Relaxed structures: amorphous SiO2/HfO2 with an oxide layer of 75% Ho and 25% Y

Each slab has the added oxide between SiO2 below and HfO2 above. Learned potentials melted, quenched and relaxed it. DFT then relaxed only its middle, for up to 12 steps.

A slab (Hf24Ho6O108Si24Y2), relaxed in r2SCAN:
164
Lattice="10.5 0 0 0 10.5 0 0 0 29" pbc="T T F"
O 2.17 0.05 5.211
O 4.675 0.869 5.236
O 9.89 1.242 5.17
O 7.197 1.579 5.413
O 4.207 8.718 5.572
O 5.341 3.475 5.691
Si 3.661 10.243 5.841
Si 0.76 0.581 5.864
Si 5.706 1.906 5.956
O 4.379 6.017 5.95
O 2.787 3.875 6.053
Si 8.631 1.666 6.163
Si 4.265 4.461 6.405
Si 4.683 7.5 6.563
O 0.191 9.733 6.57
O 0.354 4.46 6.721
O 1.183 1.843 6.789
O 8.65 3.185 6.753
O 6.298 7.531 6.824
Si 1.56 3.396 7
O 8.454 5.859 7.127
O 8.646 0.603 7.406
Si 9.352 4.511 7.356
O 3.704 10.429 7.466
O 5.608 1.663 7.573
Si 7.62 7.162 7.711
O 8.622 8.437 7.708
Si 9.533 9.768 7.713
O 3.813 7.754 7.919
O 4.452 4.374 8.029
Si 4.726 0.668 8.496
O 2.054 3.38 8.545
O 9.582 4.357 8.952
O 6.854 6.513 8.952
Si 3.201 4.401 9.101
O 10.256 9.499 9.149
O 5.86 10.223 9.249
O 2.72 5.902 9.331
Si 3.287 7.43 9.424
O 4.037 1.459 9.692
O 10.459 6.661 9.75
O 1.985 8.354 9.695
Si 0.416 8.266 10.037
Si 9.554 5.393 10.245
Si 6.757 6.649 10.533
O 3.486 3.828 10.58
O 4.324 7.662 10.628
O 6.973 8.293 10.685
Si 6.573 9.884 10.66
O 5.815 5.37 10.919
Si 3.837 2.323 11.026
O 8.302 6.248 10.97
O 8.114 10.482 10.963
O 9.688 4.349 11.522
O 0.037 8.503 11.565
O 2.705 1.534 11.83
O 5.251 2.698 11.869
O 5.647 10.16 11.946
O 0.017 1.126 12.044
Si 5.683 4.316 12.145
Si 8.936 0.773 12.182
O 8.179 2.197 12.254
Ho 8.645 8.247 12.424
Si 8.656 3.71 12.634
O 7.158 4.372 12.839
Ho 4.619 8.177 12.769
Si 1.443 1.286 12.861
O 6.555 7.349 13.004
O 4.537 4.83 13.12
O 8.575 10.325 13.478
O 1.694 0 13.751
O 1.509 2.658 13.776
Y 5.636 0.904 13.873
O 9.322 3.747 14.065
O 3.179 6.773 14.145
O 9.391 7.239 14.138
O 4.566 9.615 14.397
Si 4.049 5.445 14.55
O 3.868 1.815 14.657
Ho 0.906 6.808 14.848
Ho 7.363 6.667 14.908
Si 2.613 2.787 14.986
O 3.035 4.344 15.21
O 5.371 5.646 15.441
Ho 2.835 10.23 15.502
O 6.765 1.142 15.717
Ho 8.551 10.368 15.826
O 1.28 8.561 15.924
Hf 9.336 3.678 16.032
O 0.443 5.004 16.033
O 9.79 1.64 16.179
O 7.206 8.391 16.153
O 2.007 2.112 16.323
O 8.037 5.183 16.273
O 7.733 3.028 17.508
Y 6.202 4.921 17.531
O 4.842 10.304 17.606
O 4.962 3.112 17.654
O 2.254 6.805 17.728
O 10.058 10.083 17.685
O 2.118 10.29 17.683
Hf 0.73 1.393 17.751
Hf 6.324 1.548 17.826
O 5.176 6.932 17.81
O 10.15 6.904 17.798
O 7.484 10.361 17.81
O 10.384 3.396 17.946
Hf 6.164 8.706 17.874
Hf 0.912 5.256 18.014
Hf 1.058 8.515 18.006
O 2.447 1.742 19.137
O 2.546 4.764 19.06
O 7.8 5.099 19.177
Hf 3.744 6.795 19.221
O 7.687 8.339 19.201
Hf 3.564 10.368 19.245
Hf 3.797 3.231 19.316
Hf 8.8 3.254 19.302
Hf 8.833 10.255 19.333
Hf 8.91 6.766 19.372
O 7.66 1.585 19.543
O 2.521 8.564 19.463
O 10.203 1.433 19.629
O 5.01 1.46 19.711
O 4.981 5.047 19.73
O 4.998 8.641 19.722
O 10.316 5.149 19.78
O 10.235 8.585 19.78
O 3.86 3.296 21.4
O 9.111 3.289 21.396
O 3.853 6.805 21.404
O 9.104 6.799 21.397
O 3.851 10.303 21.401
O 9.101 10.3 21.395
O 1.138 3.297 21.588
O 6.387 3.297 21.588
O 1.131 6.799 21.596
O 6.379 6.8 21.598
O 1.129 10.3 21.595
O 6.378 10.298 21.597
Hf 0.016 1.549 21.881
Hf 5.266 1.549 21.884
Hf 0.022 5.045 21.879
Hf 5.271 5.046 21.885
Hf 0.016 8.55 21.881
Hf 5.264 8.551 21.889
Hf 2.603 3.297 22.983
Hf 7.855 3.294 22.979
Hf 2.602 6.799 22.986
Hf 7.854 6.797 22.982
Hf 2.599 10.3 22.985
Hf 7.852 10.298 22.982
O 9.149 5.043 23.348
O 3.894 1.55 23.358
O 9.145 1.544 23.354
O 1.452 1.552 23.41
O 6.704 1.55 23.409
O 1.458 5.046 23.409
O 3.898 5.048 23.354
O 6.71 5.045 23.409
O 1.452 8.55 23.409
O 6.705 8.548 23.412
O 9.145 8.549 23.352
O 3.893 8.555 23.361

A slab (Hf24Ho6O108Si24Y2), relaxed in r2SCAN:
164
Lattice="10.5 0 0 0 10.5 0 0 0 29" pbc="T T F"
O 2.688 8.373 5.197
O 5.634 8.903 5.236
O 8.114 7.74 5.294
O 8.917 5.226 5.529
O 0.233 7.231 5.518
O 9.83 2.774 5.741
O 7.098 3.295 5.945
O 2.514 5.866 5.867
Si 4.132 8.754 5.898
O 1.936 1.716 6.017
Si 9.237 6.753 5.957
Si 1.753 7.309 6.044
Si 7.04 8.724 6.041
O 4.581 2.198 6.206
Si 8.638 3.799 6.242
O 4.945 4.82 6.187
O 7.721 10.191 6.26
O 3.812 10.216 6.506
O 10.269 0.332 6.613
Si 0.407 1.832 6.568
Si 5.612 3.394 6.61
Si 3.354 1.25 6.718
Si 3.883 5.871 6.762
O 4.424 7.41 6.787
Si 8.854 0.055 7.372
O 9.16 6.843 7.58
O 6.888 8.104 7.562
O 1.863 7.658 7.664
O 8.757 3.938 7.869
O 0.353 2.418 8.107
O 8.46 1.379 8.222
O 5.71 3.415 8.215
O 3.043 1.366 8.286
O 3.432 5.638 8.317
Si 8.254 7.881 8.434
O 9.001 9.326 8.417
Si 9.342 2.672 8.7
Si 2.546 6.866 8.942
Si 4.993 3.527 9.634
O 3.687 7.854 9.6
O 3.34 3.443 9.748
Si 3.393 1.783 9.825
O 7.888 7.217 9.82
O 1.417 6.669 10.08
O 5.049 1.976 10.319
O 9.241 2.638 10.295
O 5.749 4.702 10.391
O 7.612 0.438 10.698
O 2.77 0.845 10.944
O 5.71 9.057 10.911
Si 4.362 8.164 11.028
Si 8.571 1.607 11.402
Si 8.281 7.122 11.376
Si 0.723 7.224 11.488
O 0.373 8.822 11.513
O 9.744 6.523 11.576
O 4.665 6.675 11.725
Si 6.978 9.783 11.662
Si 5.82 5.488 11.809
O 3.317 8.957 11.947
O 8.038 8.591 11.988
O 9.75 0.736 12.105
O 7.264 6.095 12.085
O 7.685 2.505 12.377
Si 2.912 10.48 12.379
Ho 5.593 2.065 12.691
O 1.573 6.731 12.724
Si 0.035 9.924 12.707
O 5.412 4.425 12.931
O 6.661 0.043 13.04
O 1.499 0.002 13.111
O 2.949 3.276 13.164
O 4.043 0.56 13.345
Y 3.124 5.485 13.373
O 9.761 9.382 13.992
O 4.833 6.45 14.526
Si 3.336 2.972 14.7
O 4.973 2.531 14.775
Ho 7.912 10.364 14.931
Ho 5.886 4.601 15.246
O 3.301 4.486 15.356
O 0.53 5.277 15.4
O 2.653 1.795 15.544
O 5.796 9.452 15.456
O 7.986 5.289 15.616
Ho 9.642 7.059 15.616
O 3.226 9.071 15.603
Hf 4.266 0.341 15.682
O 8.016 1.981 15.657
Y 9.487 3.626 15.656
Hf 4.742 7.792 15.893
O 8.16 8.542 15.911
O 5.644 0.931 17.08
Hf 1.741 5.226 17.101
O 0.552 3.446 17.21
O 0.709 7.18 17.177
O 6.015 3.868 17.319
O 3.43 6.951 17.338
O 6.094 6.989 17.274
O 0.608 0.12 17.448
O 8.235 0.095 17.622
O 3.403 0.155 17.567
Hf 7.29 1.96 17.734
O 8.565 3.679 17.681
O 8.704 6.949 17.707
Ho 2.018 8.909 17.691
Ho 1.997 1.863 17.795
O 3.122 3.811 17.767
Hf 7.483 8.699 17.809
Hf 7.38 5.37 18.006
O 5.758 9.033 18.785
O 0.695 5.31 18.942
Hf 9.927 0.123 19.053
Hf 4.758 0.34 19.078
Hf 4.603 3.746 19.097
Hf 4.56 7.09 19.121
Hf 10.023 3.555 19.154
Hf 10.143 7.077 19.16
O 5.921 2.028 19.29
O 0.555 8.838 19.334
O 0.562 1.863 19.424
O 5.921 5.444 19.355
O 8.572 1.878 19.474
O 3.356 8.767 19.539
O 8.562 8.801 19.525
O 3.405 1.893 19.571
O 8.67 5.334 19.62
O 3.427 5.479 19.64
O 4.529 0.125 21.227
O 9.778 0.127 21.226
O 4.524 3.635 21.224
O 9.776 3.627 21.227
O 4.531 7.127 21.225
O 9.779 7.13 21.224
O 2.003 0.129 21.422
O 7.253 0.127 21.418
O 1.999 3.628 21.422
O 7.25 3.629 21.421
O 2.006 7.13 21.416
O 7.255 7.13 21.424
Hf 3.115 1.879 21.711
Hf 8.367 1.879 21.71
Hf 3.118 5.379 21.709
Hf 8.366 5.379 21.71
Hf 3.122 8.88 21.71
Hf 8.371 8.879 21.711
Hf 0.534 0.126 22.81
Hf 5.787 0.127 22.808
Hf 0.53 3.627 22.81
Hf 5.779 3.629 22.808
Hf 0.536 7.128 22.806
Hf 5.784 7.128 22.81
O 1.679 1.877 23.238
O 4.49 1.884 23.179
O 6.929 1.877 23.233
O 9.739 1.879 23.183
O 1.68 5.379 23.232
O 4.487 5.382 23.185
O 6.928 5.377 23.235
O 9.739 5.381 23.181
O 1.686 8.877 23.233
O 4.495 8.878 23.184
O 6.936 8.88 23.236
O 9.745 8.88 23.184

A slab (Hf24Ho6O108Si24Y2), relaxed in r2SCAN:
164
Lattice="10.5 0 0 0 10.5 0 0 0 29" pbc="T T F"
O 8.064 9.692 5.024
O 6.904 7.275 5.265
O 8.141 2.042 5.465
O 1.685 6.778 5.535
O 9.667 7.594 5.54
O 1.143 9.414 5.529
O 4.306 6.373 5.662
Si 8.178 8.204 5.729
O 1.596 1.596 5.843
O 2.412 4.269 5.903
Si 8.206 0.493 6.019
Si 0.683 7.931 6.063
O 10.346 3.455 6.218
Si 2.838 5.842 6.189
Si 5.647 7.048 6.317
Si 0.858 0.258 6.411
O 9.749 0.4 6.533
Si 1.409 3.101 6.476
Si 8.802 3.103 6.542
O 8.108 4.556 6.717
O 5.395 8.51 7.047
O 6.993 0.261 7.114
O 7.948 8.412 7.35
O 6.148 6.028 7.466
O 0.767 7.976 7.693
O 2.857 6.079 7.783
Si 6.639 9.309 7.782
O 8.52 2.298 7.938
O 1.36 10.481 7.934
Si 7.375 5.182 8.034
O 1.627 2.932 8.063
O 4.899 2.408 8.287
Si 6.694 2.414 8.629
Si 3.295 2.762 8.85
Si 0.899 9.18 8.784
O 6.852 3.969 8.968
O 8.26 6.018 9.108
Si 3.269 5.813 9.305
O 6.255 9.438 9.304
O 3.365 4.237 9.548
O 4.671 6.571 9.469
O 10.122 9.406 9.702
O 6.915 1.385 9.821
O 2.186 8.873 9.759
O 3.022 1.708 10.03
Si 6.716 10.43 10.492
O 2.383 6.476 10.624
Si 8.1 6.298 10.725
Si 5.236 6.789 10.974
O 6.758 7.242 10.954
Si 2.71 8.088 11.046
O 9.277 7.368 11.072
Si 9.379 8.974 11.079
O 8.046 9.852 11.165
O 4.292 8.059 11.475
O 1.18 0.713 11.62
Si 2.449 1.75 11.553
O 5.553 10.422 11.581
O 8.023 5.066 11.705
O 4.971 5.489 11.844
O 2.047 3.177 12.079
O 5.965 2.392 12.307
O 2.145 8.753 12.437
O 3.566 1.078 12.52
O 10.115 9.29 12.481
Si 5.184 1.09 12.668
Ho 2.705 5.034 12.73
Si 1.053 10.029 12.735
Y 6.521 4.259 13.04
O 4.296 4.25 13.998
Ho 4.429 8.921 14.019
O 5.468 0.402 14.091
O 3.671 6.83 14.104
O 1.199 0.035 14.221
O 1.539 5.222 14.597
O 6.151 5.989 14.562
Si 4.58 5.643 14.766
O 7.324 2.777 15.117
O 5.775 8.8 15.673
O 3.106 9.054 15.656
Ho 6.942 0.313 15.78
Ho 1.995 7.025 15.902
O 8.393 9.109 15.925
O 9.829 2.587 15.987
Si 8.456 3.51 15.993
Y 1.456 3.568 15.984
O 8.747 5.133 15.966
Ho 7.308 7.209 16.012
O 2.672 1.818 16.132
Hf 1.764 10.473 16.108
O 4.047 5.574 16.224
O 0.655 8.747 16.552
O 5.65 0.501 17.595
O 0.751 6.324 17.587
O 0.412 0.457 17.747
O 8.292 0.474 17.66
O 8.174 3.504 17.689
Hf 9.482 9.19 17.653
O 2.912 3.808 17.832
O 5.926 6.989 17.8
O 8.649 7.239 17.833
Ho 4.442 8.905 17.785
O 3.041 0.085 17.86
O 5.419 3.657 17.902
O 3.129 7.173 17.851
Hf 4.043 1.996 18.035
O 0.293 3.678 17.975
Hf 9.523 5.397 18.101
Hf 4.257 5.435 18.246
Hf 9.546 1.976 18.262
Hf 6.847 0.276 19.343
O 8.048 9.103 19.342
Hf 1.699 0.036 19.448
Hf 6.781 3.677 19.39
Hf 1.651 7.189 19.352
Hf 7.064 7.294 19.436
O 2.718 1.938 19.542
Hf 1.648 3.753 19.483
O 7.992 5.388 19.475
O 0.236 8.885 19.569
O 7.995 1.982 19.677
O 2.788 5.463 19.715
O 2.777 8.877 19.681
O 5.585 8.966 19.737
O 5.378 1.902 19.784
O 0.213 1.933 19.896
O 0.177 5.449 19.882
O 5.502 5.42 19.878
O 1.348 0.183 21.498
O 6.598 0.189 21.506
O 1.348 3.69 21.499
O 6.604 3.686 21.507
O 1.353 7.185 21.499
O 6.603 7.18 21.504
O 4.072 0.188 21.701
O 9.318 0.186 21.691
O 4.074 3.686 21.692
O 9.324 3.69 21.703
O 4.076 7.186 21.701
O 9.325 7.189 21.696
Hf 5.189 1.938 21.99
Hf 10.434 1.936 21.979
Hf 5.19 5.435 21.987
Hf 10.439 5.44 21.984
Hf 5.186 8.937 21.987
Hf 10.438 8.939 21.981
Hf 2.597 0.185 23.085
Hf 7.852 0.185 23.087
Hf 2.6 3.685 23.083
Hf 7.852 3.687 23.094
Hf 2.6 7.185 23.087
Hf 7.854 7.186 23.089
O 1.301 1.936 23.451
O 3.743 1.94 23.511
O 6.554 1.94 23.466
O 8.996 1.931 23.507
O 1.303 5.441 23.462
O 3.745 5.431 23.506
O 6.555 5.436 23.465
O 8.998 5.441 23.512
O 1.305 8.938 23.456
O 3.746 8.935 23.511
O 6.557 8.935 23.457
O 8.999 8.938 23.509

A slab (Hf24Ho6O108Si24Y2), relaxed in r2SCAN:
164
Lattice="10.5 0 0 0 10.5 0 0 0 29" pbc="T T F"
O 3.106 8.949 5.109
O 0.48 10.253 5.138
O 5.95 8.423 5.26
O 4.925 0.256 5.59
O 8.492 9.428 5.697
O 8.967 1.576 5.838
Si 4.584 9.181 5.787
Si 1.683 9.349 5.832
O 7.892 6.78 5.935
Si 9.61 0.079 6.016
Si 7.364 8.308 6.104
O 0.907 7.991 6.226
O 6.48 2.259 6.353
O 8.209 4.13 6.529
O 10.202 5.732 6.648
Si 5.309 1.259 6.794
Si 8.014 2.541 6.761
Si 8.597 5.654 6.879
O 2.145 10.183 7.144
O 3.987 2.076 7.162
Si 0.682 6.831 7.304
O 4.511 8.769 7.381
O 10.131 0.107 7.574
O 2.105 6.207 7.676
O 7.072 8.589 7.688
Si 1.116 0.447 8.137
O 5.833 0.377 8.056
O 1.533 2.036 8.122
O 8.243 2.182 8.332
Si 5.747 9.278 8.326
Si 3.064 2.583 8.36
O 3.358 4.165 8.428
O 8.265 6.064 8.429
O 0.012 7.313 8.709
Si 2.675 5.5 8.995
Si 9.142 6.904 9.468
O 1.239 4.902 9.652
O 1.205 10.396 9.653
Si 7.809 1.829 9.806
O 3.667 2.115 9.844
O 5.544 8.883 9.828
O 8.158 0.262 10.025
O 6.285 2.192 10.011
O 3.376 6.172 10.286
O 8.378 8.073 10.277
O 8.792 2.72 10.731
O 9.47 5.893 10.735
Si 4.935 2.327 10.898
Si 0.454 5.252 10.996
Si 8.488 9.562 11.009
Si 0.921 10.41 11.264
O 10.029 9.532 11.526
O 0.468 1.44 11.664
O 5.097 3.621 11.805
O 1.208 6.466 11.761
Ho 5.162 8.701 11.834
O 4.928 0.986 11.895
Si 9.884 2.603 11.887
O 0.336 3.948 11.937
Si 2.81 6.158 11.898
O 7.473 9.465 12.245
O 2.116 9.896 12.161
O 3.795 7.207 12.582
O 2.93 4.813 12.778
Ho 8.633 7.071 12.788
O 6.486 7.223 13.011
O 9.174 2.595 13.305
Y 5.264 5.282 13.281
Si 4.916 0.921 13.538
O 8.683 5.19 13.573
O 4.691 9.767 13.739
Ho 1.859 3.186 14.053
O 6.384 1.069 14.236
O 3.759 1.779 14.228
Ho 2.359 9.514 14.343
Si 8.975 3.829 14.408
O 0.868 7.938 14.406
Ho 6.875 9.302 14.445
O 1.183 1.046 14.609
O 8.793 8.259 14.615
O 10.383 3.852 15.241
O 4.698 5.445 15.214
O 7.649 3.496 15.271
Si 10.212 8.232 15.462
O 9.153 1.21 15.603
Si 0.19 0.853 15.883
O 2.677 3.67 15.898
Hf 7.29 1.678 16.088
O 0.085 9.722 16.147
O 3.09 10.158 16.272
O 6.783 10.047 16.387
Hf 3.397 5.451 16.643
O 3.104 7.433 16.606
Ho 3.509 1.75 16.655
O 10.039 7.474 16.861
O 5.621 2.523 17.034
O 0.857 1.602 17.175
Y 10.295 3.697 17.658
O 8.15 2.453 17.866
O 1.51 5.143 17.87
Hf 3.341 8.918 17.899
O 4.842 5.089 18.044
O 8.347 4.98 18.071
O 4.848 10.497 18.124
O 8.558 10.394 18.189
Hf 6.614 3.873 18.319
Hf 10.01 8.923 18.344
Hf 6.672 9.375 18.311
O 1.444 9.652 18.446
O 5.244 7.951 18.541
O 8.025 7.941 18.776
O 3.094 2.028 18.869
O 2.923 7.422 19.365
Hf 1.418 0.897 19.522
O 10.314 2.264 19.491
Hf 8.546 1.293 19.621
Hf 1.443 6.053 19.635
Hf 8.597 6.215 19.618
O 10.384 7.413 19.589
Hf 4.777 1.194 19.706
Hf 4.682 6.325 19.671
O 6.43 2.518 19.765
O 6.624 5.339 20.017
O 10.182 4.956 20.102
O 10.108 10.303 20.132
O 6.642 10.396 20.072
O 3.181 5.035 20.203
O 3.202 10.376 20.202
O 1.404 0.996 21.765
O 4.905 0.996 21.768
O 8.405 0.997 21.768
O 1.406 6.248 21.774
O 4.905 6.244 21.771
O 8.409 6.248 21.771
O 1.409 3.721 21.963
O 4.908 3.717 21.965
O 8.409 3.721 21.968
O 1.409 8.969 21.966
O 4.909 8.967 21.963
O 8.407 8.969 21.965
Hf 3.159 10.082 22.248
Hf 10.157 10.084 22.249
Hf 3.159 4.834 22.254
Hf 6.658 4.833 22.253
Hf 10.158 4.836 22.256
Hf 6.659 10.084 22.252
Hf 1.408 2.246 23.351
Hf 4.907 2.245 23.354
Hf 8.408 2.245 23.354
Hf 1.407 7.498 23.359
Hf 4.907 7.496 23.355
Hf 8.407 7.497 23.356
O 3.157 0.95 23.719
O 6.658 0.95 23.726
O 10.157 0.951 23.721
O 3.159 6.201 23.727
O 6.658 6.201 23.724
O 10.157 6.202 23.73
O 3.157 3.392 23.779
O 6.656 3.391 23.78
O 10.16 3.391 23.778
O 3.159 8.643 23.779
O 6.656 8.642 23.779
O 10.157 8.644 23.778

A slab (Hf24Ho6O108Si24Y2), relaxed in r2SCAN:
164
Lattice="10.5 0 0 0 10.5 0 0 0 29" pbc="T T F"
O 5.563 3.87 5.197
O 8.309 4.967 5.212
O 2.836 3.386 5.432
O 0.028 6.51 5.471
O 0.514 9.245 5.587
O 0.252 3.848 5.695
O 1.137 1.319 5.889
Si 7.028 4.199 5.899
Si 9.777 5.136 5.933
O 6.629 0.207 6.092
O 9.182 0.542 6.111
O 7.637 2.713 6.107
Si 4.324 3.213 6.074
O 4.456 1.588 6.202
Si 1.472 2.885 6.168
Si 0.607 7.782 6.301
O 4.326 9.26 6.251
Si 0.201 0.11 6.422
Si 5.103 0.162 6.644
Si 7.81 1.194 6.607
O 2.194 7.564 6.619
O 6.644 5.121 7.194
Si 3.623 8.075 7.19
O 4.559 6.758 7.403
O 4.365 4.037 7.496
O 9.522 5.233 7.521
O 10.154 7.907 7.624
O 1.792 2.909 7.759
Si 5.218 5.362 7.962
O 0.399 10.289 8.043
O 7.838 1.337 8.209
O 5.194 0.178 8.251
O 3.38 8.829 8.615
Si 10.381 8.952 8.857
Si 9.328 4.809 9.045
Si 1.684 3.644 9.228
O 8.42 3.522 9.322
Si 4.569 9.655 9.38
O 0.336 4.469 9.514
O 5.593 5.684 9.471
Si 8.359 1.918 9.623
O 2.862 4.714 9.607
O 8.951 9.242 9.635
O 8.659 6.07 9.793
O 5.517 8.436 9.941
O 9.891 1.453 10.059
O 0.606 8.556 10.282
O 1.769 2.501 10.384
Si 5.491 6.918 10.511
O 4.116 0.025 10.694
O 7.294 1.591 10.748
Si 0.615 1.584 11.106
Si 3.496 4.917 11.101
Si 9.647 8.917 11.104
O 4.042 6.546 11.226
Si 8.271 6.317 11.348
O 4.66 3.885 11.374
O 6.688 6.706 11.542
O 1.588 0.307 11.58
O 9.038 7.637 11.827
Ho 5.612 2.111 11.86
Si 3.143 0.129 12.063
O 8.689 5.073 12.221
O 9.594 10.09 12.17
O 2.398 4.965 12.296
O 0.121 2.307 12.497
O 3.598 1.52 12.767
Ho 2.664 7.149 13.039
O 3.507 9.371 13.071
O 6.764 3.07 13.417
O 0.684 7.707 13.448
Ho 2.047 3.067 13.576
Y 9.785 0.66 13.921
Y 8.838 4.167 14.028
O 6.301 0.546 14.058
O 1.248 1.228 14.56
Si 6.793 1.983 14.602
O 0.52 4.35 14.703
O 8.761 7.652 14.749
Si 10.379 7.905 14.793
O 3.017 6.242 14.855
O 8.383 2.055 15.064
Ho 4.979 9.648 15.099
O 7.567 5.35 15.369
O 0.077 9.443 15.407
O 2.973 3.542 15.623
Si 7.739 6.88 15.763
O 3.76 0.822 15.944
O 5.879 2.451 15.869
Hf 1.744 5.301 15.939
O 3.119 8.826 15.915
Hf 1.863 0.078 15.988
O 0.383 6.928 16.011
O 6.473 7.931 15.973
Hf 4.081 2.585 16.925
O 1.124 1.402 17.389
O 8.329 6.912 17.35
Ho 7.158 3.262 17.475
O 5.194 9.599 17.632
O 5.112 4.226 17.698
O 9.028 4.364 17.72
O 1.441 4.209 17.751
Ho 10.332 8.205 17.794
Hf 3.409 8.352 17.827
O 8.518 9.442 17.844
O 1.637 9.492 17.831
O 2.217 6.744 17.933
O 8.689 1.769 18.004
Hf 6.8 8.263 18.099
Hf 10.388 2.882 18.209
O 4.923 7.108 18.31
O 6.012 1.761 18.509
O 3.379 1.483 18.767
Hf 5.064 0.346 19.285
Hf 8.774 0.271 19.311
Hf 1.651 0.418 19.276
Hf 5.278 5.401 19.288
Hf 1.577 5.452 19.321
Hf 8.683 5.626 19.269
O 10.38 6.711 19.308
O 7.055 6.838 19.529
O 0.038 1.579 19.733
O 7.013 4.276 19.686
O 3.37 9.474 19.72
O 10.402 9.562 19.734
O 10.418 4.222 19.847
O 3.424 4.681 19.829
O 6.874 9.712 19.756
O 1.667 0.243 21.428
O 5.172 0.241 21.427
O 8.67 0.244 21.428
O 1.676 5.493 21.441
O 5.175 5.492 21.441
O 8.678 5.498 21.448
O 1.671 2.966 21.633
O 5.174 2.966 21.63
O 8.674 2.97 21.636
O 1.676 8.213 21.625
O 5.174 8.211 21.626
O 8.675 8.216 21.634
Hf 3.423 4.081 21.922
Hf 6.923 4.084 21.927
Hf 10.424 4.084 21.929
Hf 3.425 9.33 21.908
Hf 6.923 9.329 21.912
Hf 10.426 9.332 21.91
Hf 1.67 1.491 23.016
Hf 5.172 1.491 23.015
Hf 8.671 1.491 23.017
Hf 1.677 6.747 23.023
Hf 5.175 6.745 23.024
Hf 8.677 6.748 23.03
O 3.422 0.198 23.379
O 6.92 0.197 23.384
O 10.419 0.197 23.385
O 3.421 2.639 23.445
O 6.92 2.639 23.449
O 3.427 5.45 23.396
O 6.925 5.45 23.402
O 10.432 5.451 23.405
O 3.425 7.895 23.444
O 6.923 7.893 23.445
O 10.429 7.894 23.444
O 10.421 2.638 23.451

A slab (Hf24Ho6O108Si24Y2), relaxed in r2SCAN:
164
Lattice="10.5 0 0 0 10.5 0 0 0 29" pbc="T T F"
O 8.124 0.929 5.139
O 9.106 3.44 5.339
O 7.974 6.078 5.283
O 0.269 1.223 5.411
O 7.489 8.835 5.356
O 5.513 0.102 5.452
Si 9.298 1.867 5.777
Si 7.098 10.354 5.801
O 2.879 0.58 5.951
O 4.642 2.486 6.044
Si 7.268 7.373 6.036
Si 8.251 4.642 6.061
O 5.643 7.14 6.076
O 1.047 9.253 6.215
Si 1.318 0.357 6.331
Si 4.408 0.924 6.335
O 6.774 4.021 6.261
O 4.247 4.987 6.298
O 2.831 7.26 6.395
Si 5.257 3.793 6.73
Si 4.265 6.544 6.718
Si 1.547 7.996 7.122
O 7.22 0.104 7.412
O 9.171 1.807 7.397
O 0.276 7.023 7.404
O 9.016 5.047 7.451
O 8.074 7.434 7.47
O 4.71 0.629 7.925
O 1.049 0.831 7.868
Si 9.333 6.546 8.024
O 5.75 8.758 8.229
O 5.366 3.629 8.343
O 4.401 6.579 8.34
Si 10.263 1.562 8.549
O 2.059 8.61 8.529
Si 6.03 10.327 8.466
O 0.277 3.132 8.706
O 2.837 3.448 8.902
Si 4.205 4.115 9.3
Si 5.151 7.679 9.285
O 9.543 6.696 9.608
Si 1.345 3.68 9.746
O 1.287 5.315 9.826
O 6.252 0.119 10.012
O 9.84 1 9.972
Si 2.426 8.661 10.084
O 6.224 6.865 10.182
O 3.968 8.16 10.252
Si 0.361 6.437 10.542
O 4.61 4.801 10.644
O 1.349 7.704 10.82
O 2.446 10.079 10.846
O 1.231 3.002 11.158
Si 5.89 5.721 11.298
O 7.119 4.672 11.387
Y 6.059 0.524 12.035
Ho 10.065 1.836 11.996
O 7.651 2.13 12.002
O 10.289 6.105 11.97
Si 2.947 10.23 12.409
Si 7.665 3.652 12.521
O 3.38 1.321 12.581
O 5.443 6.258 12.7
O 4.415 9.566 12.662
O 9.245 3.942 12.878
O 1.749 9.688 13.344
Si 9.792 5.493 13.401
O 0.996 2.009 13.648
O 7.04 9.827 13.591
Si 2.58 2.22 13.758
O 3.287 3.623 13.847
O 9.38 0.611 13.852
O 6.722 3.73 13.855
O 8.459 6.235 13.927
Ho 5.381 8.198 14.234
Ho 1.628 7.602 14.307
O 0.537 5.68 14.423
O 3.546 6.995 14.4
Ho 4.635 5.13 14.483
Si 8.073 0.057 14.636
O 2.795 1.298 15.129
O 7.13 1.415 15.144
Ho 0.686 0.343 15.235
Si 7.061 3.057 15.374
O 6.024 6.488 15.416
O 8.707 9.659 15.827
O 8.349 3.859 15.919
O 1.599 8.982 15.911
O 5.281 9.499 15.929
O 5.556 3.37 15.971
Ho 7.933 6.246 16.02
Y 4.628 1.079 16.142
O 7.266 7.795 17.586
O 0.181 10.44 17.616
O 3.649 2.523 17.715
O 0.188 2.58 17.654
O 10.479 7.849 17.72
O 3.659 10.407 17.748
O 7.103 2.577 17.839
O 3.594 5.029 17.752
O 0.098 5.066 17.803
O 7.145 5.119 17.829
O 3.601 7.861 17.755
Hf 1.825 8.935 17.948
O 7.038 10.337 17.889
Hf 5.374 8.985 17.962
Hf 8.853 9.135 17.963
Hf 8.922 3.705 18.079
Hf 1.858 3.785 18.16
Hf 5.367 3.767 18.157
Hf 3.612 6.438 19.247
Hf 0.16 1.157 19.256
Hf 7.113 1.174 19.34
Hf 0.044 6.46 19.289
Hf 7.149 6.467 19.344
Hf 3.601 1.139 19.355
O 1.815 7.493 19.45
O 5.415 7.519 19.433
O 8.93 2.279 19.516
O 1.874 2.325 19.555
O 5.335 2.294 19.575
O 8.826 7.598 19.553
O 1.876 4.993 19.749
O 8.862 5 19.741
O 5.296 10.235 19.741
O 1.854 10.254 19.68
O 8.94 10.278 19.68
O 5.347 5.022 19.757
O 0.111 0.89 21.42
O 3.611 0.897 21.417
O 7.111 0.897 21.419
O 0.115 6.14 21.424
O 3.612 6.149 21.421
O 7.11 6.15 21.424
O 0.113 3.614 21.614
O 3.612 3.622 21.617
O 7.115 3.624 21.612
O 0.111 8.864 21.605
O 3.612 8.871 21.619
O 7.111 8.871 21.617
Hf 1.862 4.736 21.907
Hf 5.363 4.74 21.902
Hf 8.865 4.738 21.906
Hf 1.86 9.984 21.898
Hf 5.361 9.988 21.904
Hf 8.862 9.987 21.899
Hf 0.111 2.147 23.005
Hf 3.611 2.149 23.003
Hf 7.112 2.153 23.001
Hf 0.112 7.402 23.003
Hf 3.611 7.399 23.008
Hf 7.111 7.403 23.008
O 1.86 0.854 23.37
O 5.359 0.859 23.373
O 8.861 0.857 23.372
O 1.86 3.296 23.435
O 5.364 3.3 23.427
O 8.862 3.299 23.432
O 1.864 6.107 23.378
O 5.36 6.109 23.376
O 8.862 6.109 23.377
O 1.857 8.549 23.429
O 5.362 8.551 23.436
O 8.865 8.551 23.428
